Relaxed structures from a DFT study of the 180° domain wall on (10-10) in wurtzite Ga0.815Sc0.185N

They can include metastable forms and reference structures, such as a clean host or a free molecule. Learned potentials proposed many of the starting structures, and made any amorphous part.

The alloy with the wall at one place (Ga88N108Sc20), relaxed in r2SCAN+rVV10:
216
Lattice="10.3982 0 0 0 9.7247 0 0.0212 1.6114 25.3547" pbc="T T T"
N 8.078 2.448 0.946
N 2.869 2.491 0.892
N 2.774 8.714 0.902
N 8.061 8.733 0.923
Ga 4.838 2.402 0.961
Ga 10.061 2.388 0.999
Ga 4.873 5.586 0.986
Ga 10.06 5.569 1.04
Ga 4.805 8.794 0.976
Sc 10.164 8.782 0.965
N 2.906 5.609 1.065
N 8.082 5.607 1.08
N 5.307 0.738 1.861
Sc 7.432 0.709 1.853
Sc 2.334 0.76 1.865
N 0.291 3.97 1.911
Ga 2.238 4.016 1.873
N 5.499 3.979 1.89
Ga 7.451 4.004 1.897
N 5.477 7.201 1.88
Ga 7.443 7.2 1.919
N 0.24 0.812 1.951
N 0.321 7.086 2.005
Ga 2.255 7.16 1.951
N 2.888 4.042 3.697
Ga 4.825 4.008 3.74
N 8.098 4.047 3.729
Ga 4.844 7.194 3.74
N 2.891 0.64 3.836
N 8.105 0.643 3.812
Ga 4.823 0.712 3.765
Ga 10.045 0.723 3.812
Ga 10.042 3.989 3.773
N 2.888 7.215 3.808
N 8.089 7.201 3.784
Ga 10.043 7.172 3.815
N 5.533 8.813 4.551
N 0.19 2.363 4.737
N 5.342 2.371 4.698
Sc 7.464 2.36 4.739
N 0.289 5.573 4.734
Ga 2.253 5.582 4.678
N 5.489 5.595 4.689
Ga 7.449 5.601 4.685
N 0.262 8.808 4.72
Ga 2.227 8.804 4.733
Ga 7.474 8.789 4.698
Sc 2.3 2.366 4.769
N 2.922 5.461 6.503
N 8.066 5.553 6.544
Sc 4.945 8.823 6.532
Ga 4.836 2.379 6.611
Ga 10.05 2.358 6.621
Ga 4.868 5.53 6.56
Ga 10.025 5.567 6.572
N 8.017 8.8 6.601
Ga 10.004 8.807 6.578
N 2.87 8.884 6.566
N 8.12 2.372 6.684
N 2.895 2.331 6.755
N 0.252 0.697 7.486
Ga 2.215 0.704 7.546
N 5.554 0.814 7.469
Ga 7.487 0.756 7.518
N 0.292 3.985 7.512
Ga 2.252 3.962 7.55
N 5.498 3.966 7.527
Ga 7.453 3.97 7.538
Ga 7.449 7.13 7.517
N 0.199 7.191 7.503
Sc 2.279 7.159 7.515
N 5.473 7.091 7.577
Ga 10.061 0.734 9.347
N 8.109 7.067 9.336
N 2.782 0.678 9.41
Sc 4.866 0.731 9.409
N 8.096 0.812 9.352
N 2.894 3.995 9.387
Ga 4.851 3.996 9.39
N 8.097 3.963 9.366
Ga 10.051 3.976 9.356
Ga 4.855 7.147 9.445
Ga 10.047 7.147 9.376
N 2.896 7.167 9.485
N 0.304 2.354 10.204
Ga 2.248 2.363 10.259
Ga 7.45 2.39 10.301
Ga 7.449 5.522 10.3
N 0.307 5.562 10.325
N 0.209 8.803 10.322
Ga 2.205 8.782 10.33
Sc 7.566 8.801 10.328
N 5.503 2.448 10.359
Ga 2.262 5.562 10.371
N 5.488 5.557 10.361
N 5.497 8.732 10.367
N 2.886 2.43 12.095
N 8.133 5.46 12.11
N 2.888 8.72 12.133
N 8.001 2.334 12.165
Sc 10.081 2.334 12.189
Ga 4.857 2.397 12.183
N 2.88 5.568 12.226
Ga 4.836 5.566 12.21
Ga 10.076 5.563 12.187
Ga 4.84 8.758 12.192
Ga 10.075 8.818 12.242
N 8.13 8.896 12.305
Ga 7.451 3.935 13.096
Ga 2.256 3.962 13.113
N 5.496 3.971 13.137
Sc 7.506 7.132 13.147
N 0.262 7.182 13.135
Ga 2.237 7.187 13.106
N 5.428 7.173 13.145
N 5.396 10.442 13.119
Ga 7.4 10.491 13.125
N 0.317 4.033 13.19
N 0.332 10.368 13.183
Sc 2.39 10.431 13.151
N 2.932 3.827 14.925
N 2.879 7.314 14.944
N 8.121 10.581 14.932
Ga 4.86 3.91 14.972
N 8.1 3.969 14.956
Ga 10.068 3.981 15.038
Ga 4.826 7.232 14.992
Ga 10.097 7.157 15.041
Ga 4.861 10.442 15.043
Ga 10.066 10.461 15.009
N 8.158 7.063 15.087
N 2.932 10.434 15.156
N 0.302 2.34 15.895
Ga 2.292 2.324 15.926
N 5.488 2.335 15.893
Ga 7.468 2.393 15.862
Ga 7.425 5.507 15.9
N 0.326 5.569 15.928
Sc 2.435 5.559 15.935
N 5.369 5.564 15.885
N 0.223 8.823 15.948
Ga 2.261 8.836 15.939
N 5.468 8.82 15.885
Sc 7.57 8.84 15.914
N 7.507 2.405 17.798
N 7.454 5.479 17.823
Ga 5.507 8.825 17.838
Ga 0.37 2.335 17.851
Ga 5.539 2.347 17.86
N 2.361 2.353 17.884
Ga 5.493 5.541 17.852
Ga 0.4 5.572 17.868
Ga 0.384 8.819 17.919
N 2.361 8.816 17.896
N 7.48 8.819 17.936
N 2.373 5.552 18.005
Ga 8.144 3.944 18.717
N 10.087 3.956 18.651
N 4.906 7.192 18.673
Ga 2.993 3.926 18.824
N 4.937 3.936 18.805
Sc 8.158 7.137 18.803
Ga 2.956 7.202 18.793
N 10.24 7.181 18.805
N 4.944 10.447 18.788
Ga 2.972 10.454 18.761
Sc 8.144 10.493 18.826
N 10.221 10.452 18.795
N 7.589 3.937 20.636
Sc 0.312 3.963 20.641
N 2.354 10.469 20.629
N 2.384 3.915 20.661
Ga 5.598 3.924 20.672
Ga 0.415 7.213 20.685
N 2.404 7.205 20.688
Sc 5.474 7.207 20.69
Ga 0.399 10.436 20.674
Ga 5.556 10.468 20.698
N 7.535 7.198 20.782
N 7.493 10.461 20.785
Ga 3.002 2.33 21.589
N 4.958 2.342 21.612
N 10.106 2.26 21.624
Ga 2.976 5.519 21.568
N 4.92 5.463 21.639
Ga 8.167 5.566 21.605
Ga 8.173 8.841 21.609
N 10.144 8.818 21.553
Ga 2.963 8.88 21.564
Ga 8.157 2.326 21.65
N 10.12 5.672 21.653
N 4.895 8.931 21.658
N 2.342 2.335 23.447
N 2.31 5.486 23.378
N 7.514 5.461 23.413
Ga 0.371 8.836 23.411
N 2.303 8.912 23.366
N 7.518 8.91 23.428
Ga 0.39 2.332 23.451
Ga 5.581 2.332 23.488
N 7.53 2.343 23.507
Ga 5.578 5.518 23.471
Ga 0.375 5.563 23.488
Ga 5.577 8.874 23.484
Ga 2.968 3.953 24.309
Ga 2.949 10.44 24.309
Ga 8.183 10.446 24.334
N 10.156 10.438 24.26
N 4.951 3.933 24.37
Ga 8.177 3.946 24.357
N 10.164 3.938 24.372
Sc 2.886 7.205 24.366
N 5.057 7.193 24.372
Sc 8.103 7.191 24.385
N 10.272 7.213 24.422
N 4.931 10.459 24.386
